Relaxed structures: C2/m CuAl(001) on Fm-3m Pd(100)

1 cell of CuAl(001) on 3 of Pd(100), with [010] along [001]; the film is strained by −2.0% and −4.1% in the plane and +2.7% along its normal. The learned potential PET-MAD placed the film on the substrate, for up to three pairs of terminations. DFT then relaxed up to 6 Å on each side of the interface, with the rest of the substrate held and the rest of the film rigid, and the same atoms of each slab alone.

The interface (15 Al, 15 Cu and 18 Pd atoms), relaxed in r2SCAN+rVV10:
48
Lattice="2.7557 2.7557 0 -5.5115 2.7557 0 0 0 40.32" pbc="T T F"
Pd -1.376 1.379 6.563
Pd -4.132 4.134 6.563
Pd -1.376 4.134 6.563
Pd -5.511 2.756 8.483
Pd -2.755 2.756 8.483
Pd 0.001 2.756 8.483
Pd -1.377 1.379 10.414
Pd 1.379 1.379 10.414
Pd -1.377 4.135 10.414
Pd 0.001 0.001 12.347
Pd -2.755 2.758 12.343
Pd 0.003 2.756 12.343
Pd -1.387 1.388 14.309
Pd 1.379 1.379 14.289
Pd -1.365 4.124 14.306
Pd 0 0.001 16.231
Pd -2.75 2.752 16.343
Pd -0.003 2.76 16.359
Al -1.249 1.25 17.899
Al -1.496 4.254 17.875
Cu 1.377 1.379 18.107
Cu -2.657 2.661 19.418
Cu -0.098 2.859 19.46
Al 1.331 1.427 20.698
Al -1.429 4.191 20.898
Al -1.398 1.399 21.14
Cu -2.715 5.476 22.424
Cu -2.944 2.952 22.485
Cu -1.434 1.441 23.808
Al 0.964 1.799 23.79
Al -1.079 3.842 23.826
Cu -2.672 5.441 25.123
Cu -2.919 2.92 25.2
Al -1.464 1.483 26.454
Al 1.294 1.469 26.689
Al -1.462 4.211 26.927
Cu -0.003 2.774 28.177
Cu -0.249 0.251 28.257
Al -1.851 1.861 29.538
Cu -1.485 4.247 29.542
Al -3.875 3.882 29.582
Cu -0.225 0.233 30.879
Cu 0.019 2.745 30.861
Al -1.539 4.298 32.195
Al -1.441 1.447 32.502
Al 1.253 1.506 32.633
Cu -2.808 2.813 33.809
Cu -0.281 3.041 33.874

The strained slab of C2/m CuAl(001) alone (15 Al and 15 Cu atoms), relaxed in r2SCAN+rVV10:
30
Lattice="2.7557 2.7557 0 -5.5115 2.7557 0 0 0 28.8" pbc="T T F"
Cu -4.129 4.126 6.545
Al -1.742 4.493 6.497
Al -0.989 0.988 6.622
Cu -2.614 2.61 7.712
Cu -0.128 2.884 7.795
Al 1.329 1.429 9.079
Al -1.424 4.18 9.322
Al -1.422 1.419 9.577
Cu -2.727 5.482 10.822
Cu -2.964 2.965 10.888
Cu -1.446 1.451 12.209
Al 0.952 1.809 12.191
Al -1.09 3.852 12.228
Cu -2.684 5.451 13.525
Cu -2.931 2.929 13.601
Al -1.475 1.492 14.855
Al 1.282 1.479 15.09
Al -1.474 4.221 15.328
Cu -0.015 2.784 16.579
Cu -0.261 0.261 16.658
Al -1.863 1.871 17.94
Cu -1.497 4.257 17.944
Al -3.887 3.892 17.984
Cu -0.237 0.242 19.28
Cu 0.007 2.755 19.262
Al -1.551 4.308 20.596
Al -1.453 1.457 20.904
Al 1.241 1.516 21.035
Cu -2.82 2.823 22.211
Cu -0.293 3.05 22.275

The interface (15 Al, 15 Cu and 18 Pd atoms), relaxed in r2SCAN+rVV10:
48
Lattice="2.7557 2.7557 0 -5.5115 2.7557 0 0 0 40.32" pbc="T T F"
Pd -1.376 1.379 6.713
Pd -4.132 4.134 6.713
Pd -1.376 4.134 6.713
Pd -5.511 2.756 8.632
Pd -2.755 2.756 8.632
Pd 0.001 2.756 8.632
Pd -1.377 1.379 10.564
Pd 1.379 1.379 10.564
Pd -1.377 4.135 10.564
Pd -5.507 2.755 12.493
Pd -2.759 2.761 12.492
Pd 0.002 2.757 12.494
Pd -1.375 1.379 14.432
Pd -1.369 4.13 14.444
Pd 1.367 1.39 14.45
Pd -0.053 0.059 16.388
Pd -2.706 2.712 16.354
Pd -0.005 2.765 16.538
Cu -4.043 4.049 17.983
Cu -1.458 4.22 18.008
Al -0.046 2.808 19.153
Al -0.072 0.078 19.336
Al -2.765 2.773 19.644
Cu -1.329 1.336 20.906
Cu 1.195 1.568 20.913
Al -0.407 3.171 22.248
Cu -2.82 2.825 22.279
Al -2.477 5.239 22.284
Cu -1.299 1.314 23.593
Cu 1.21 1.548 23.669
Al -2.846 2.867 24.924
Al -0.088 2.853 25.159
Al -0.088 0.084 25.397
Cu -1.385 4.159 26.647
Cu -1.631 1.636 26.726
Cu -0.112 0.122 28.04
Al -3.226 3.235 28.022
Al 0.243 2.523 28.058
Cu -1.605 1.614 29.397
Cu -1.351 4.116 29.354
Al -0.15 0.156 30.634
Al -2.905 2.913 30.891
Al -0.143 2.906 31.146
Cu 1.322 1.444 32.417
Cu -1.716 4.482 32.485
Al -0.575 0.585 33.626
Al -2.583 2.593 33.724
Cu -0.192 2.958 33.694

The strained slab of C2/m CuAl(001) alone (15 Al and 15 Cu atoms), relaxed in r2SCAN+rVV10:
30
Lattice="2.7557 2.7557 0 -5.5115 2.7557 0 0 0 28.8" pbc="T T F"
Cu -4.021 4.026 6.469
Cu -1.516 4.281 6.543
Al -0.052 2.813 7.73
Al -0.142 0.15 7.822
Al -2.764 2.774 8.136
Cu -1.335 1.345 9.489
Cu 1.203 1.563 9.499
Al -0.414 3.181 10.79
Al -2.477 5.242 10.846
Cu -2.825 2.834 10.852
Cu -1.308 1.326 12.146
Cu 1.201 1.56 12.223
Al -2.855 2.879 13.477
Al -0.098 2.866 13.712
Al -0.098 0.096 13.95
Cu -1.395 4.171 15.201
Cu -1.641 1.648 15.28
Cu -0.122 0.134 16.593
Al 0.233 2.535 16.612
Al -3.236 3.248 16.576
Cu -1.361 4.128 17.908
Cu -1.615 1.626 17.951
Al -0.16 0.169 19.188
Al -2.915 2.925 19.445
Al -0.153 2.918 19.7
Cu 1.312 1.456 20.97
Cu -1.726 4.495 21.038
Al -0.585 0.597 22.179
Cu -0.202 2.971 22.248
Al -2.593 2.605 22.277

The interface (15 Al, 15 Cu and 18 Pd atoms), relaxed in r2SCAN+rVV10:
48
Lattice="2.7557 2.7557 0 -5.5115 2.7557 0 0 0 40.32" pbc="T T F"
Pd -1.376 1.379 6.691
Pd -4.132 4.134 6.691
Pd -1.376 4.134 6.691
Pd -5.511 2.756 8.611
Pd -2.755 2.756 8.611
Pd 0.001 2.756 8.611
Pd -1.377 1.379 10.543
Pd 1.379 1.379 10.543
Pd -1.377 4.135 10.543
Pd -0.004 0.006 12.471
Pd -2.755 2.759 12.471
Pd 0.006 2.753 12.47
Pd -1.39 1.39 14.424
Pd -4.122 4.127 14.426
Pd -1.379 4.138 14.405
Pd -0.064 2.822 16.341
Pd -2.695 5.454 16.35
Pd -2.762 2.764 16.527
Cu -1.264 1.266 17.959
Cu 1.247 1.51 17.983
Al -0.395 3.153 19.078
Al -2.401 5.157 19.136
Cu -2.77 2.771 19.286
Cu -1.26 1.264 20.519
Cu 1.249 1.51 20.578
Al -2.814 2.822 21.839
Al -0.062 2.821 22.046
Al -0.038 0.041 22.293
Cu -1.59 1.59 23.636
Cu -1.344 4.113 23.557
Cu -0.071 0.076 24.95
Al -3.185 3.189 24.932
Al 0.284 2.477 24.968
Cu -1.557 1.554 26.341
Cu -1.31 4.076 26.265
Al -0.101 0.117 27.596
Al -2.855 2.859 27.831
Al -0.099 2.845 28.069
Cu 1.362 1.404 29.315
Cu -1.646 4.407 29.357
Cu -0.133 2.893 30.643
Al -0.489 0.496 30.703
Al -2.528 2.533 30.724
Cu -4.13 4.136 32.029
Cu -1.639 4.399 32.056
Al -0.131 2.883 33.233
Al -0.179 0.185 33.739
Al -2.847 2.847 33.737

The strained slab of C2/m CuAl(001) alone (15 Al and 15 Cu atoms), relaxed in r2SCAN+rVV10:
30
Lattice="2.7557 2.7557 0 -5.5115 2.7557 0 0 0 28.8" pbc="T T F"
Cu -1.204 1.21 6.432
Cu 1.174 1.587 6.45
Al -0.384 3.142 7.623
Al -2.427 5.188 7.661
Cu -2.779 2.782 7.836
Cu -1.276 1.277 9.089
Cu 1.24 1.523 9.142
Al -2.83 2.841 10.406
Al -0.099 2.855 10.574
Al -0.042 0.05 10.836
Cu -1.361 4.13 12.111
Cu -1.607 1.607 12.19
Cu -0.088 0.093 13.504
Al 0.267 2.494 13.522
Al -3.202 3.207 13.486
Cu -1.327 4.093 14.819
Cu -1.574 1.571 14.895
Al -0.118 0.134 16.149
Al -2.872 2.877 16.384
Al -0.116 2.862 16.623
Cu 1.345 1.421 17.869
Cu -1.663 4.425 17.911
Cu -0.15 2.91 19.197
Al -0.506 0.513 19.257
Al -2.545 2.551 19.278
Cu 1.365 1.398 20.582
Cu -1.655 4.417 20.61
Al -0.148 2.9 21.787
Al -0.196 0.202 22.293
Al -2.864 2.864 22.291
